Relaxed surfaces of BeSe (P63/mmc)

Miller indices refer to the conventional cell with roughly a = 3.5 Å, c = 5.5 Å. A slab's termination, or an adsorbate's site, needn't be the most stable one. Unless it was free, the lattice is the bulk crystal's, which may come from another functional.

A (11-20) slab (14 Be and 14 Se atoms), relaxed in r2SCAN with the first 12 atoms held:
28
Lattice="5.5493 0 0 0 6.0865 0 0 0 24.4421" pbc="T T F"
Be 0 0 10.464
Be 2.775 0 10.464
Se 4.162 2.029 10.464
Se 1.387 4.058 10.464
Se 1.387 1.014 12.221
Be 0 3.043 12.221
Be 2.775 3.043 12.221
Se 4.162 5.072 12.221
Be 0 0 13.978
Be 2.775 0 13.978
Se 4.162 2.029 13.978
Se 1.387 4.058 13.978
Se 4.162 1.674 6.632
Se 1.387 4.412 6.632
Be 0 0 7.31
Be 2.775 0 7.31
Be 0 3.043 8.483
Be 2.775 3.043 8.483
Se 1.387 1.111 8.727
Se 4.162 4.975 8.727
Se 1.387 1.111 15.715
Se 4.162 4.975 15.715
Be 0 3.043 15.96
Be 2.775 3.043 15.96
Be 0 0 17.132
Be 2.775 0 17.132
Se 4.162 1.674 17.81
Se 1.387 4.412 17.81

A (21-30) slab (18 Be and 18 Se atoms), relaxed in r2SCAN with the first 12 atoms held:
36
Lattice="5.5493 0 0 0 9.2973 0 0 0 23.8688" pbc="T T F"
Be 0 0.664 10.401
Be 2.775 0.664 10.401
Se 1.387 7.969 10.784
Se 4.162 5.977 11.168
Be 0 3.985 11.551
Be 2.775 3.985 11.551
Se 1.387 1.992 11.934
Se 4.162 0 12.318
Be 0 7.305 12.701
Be 2.775 7.305 12.701
Se 1.387 5.313 13.085
Se 4.162 3.32 13.468
Se 1.387 2.338 6.837
Se 4.162 5.194 6.949
Se 1.387 7.873 6.989
Be 0.412 0.596 8.134
Be 2.362 0.596 8.134
Be 0.028 3.677 8.115
Be 2.747 3.677 8.115
Be 0.066 6.509 8.079
Be 2.709 6.509 8.079
Se 4.162 8.844 8.646
Se 1.387 5.04 9.266
Se 4.162 2.776 9.663
Se 1.387 0.329 14.509
Se 4.162 7.486 14.573
Be 0.031 4.523 14.744
Be 2.744 4.523 14.744
Be 2.783 1.929 15.133
Be 5.541 1.929 15.133
Se 1.387 3.399 16.132
Se 4.162 5.598 16.055
Be 0.196 8.959 16.296
Be 2.579 8.959 16.296
Se 4.162 1.228 16.763
Se 1.387 7.912 17.616
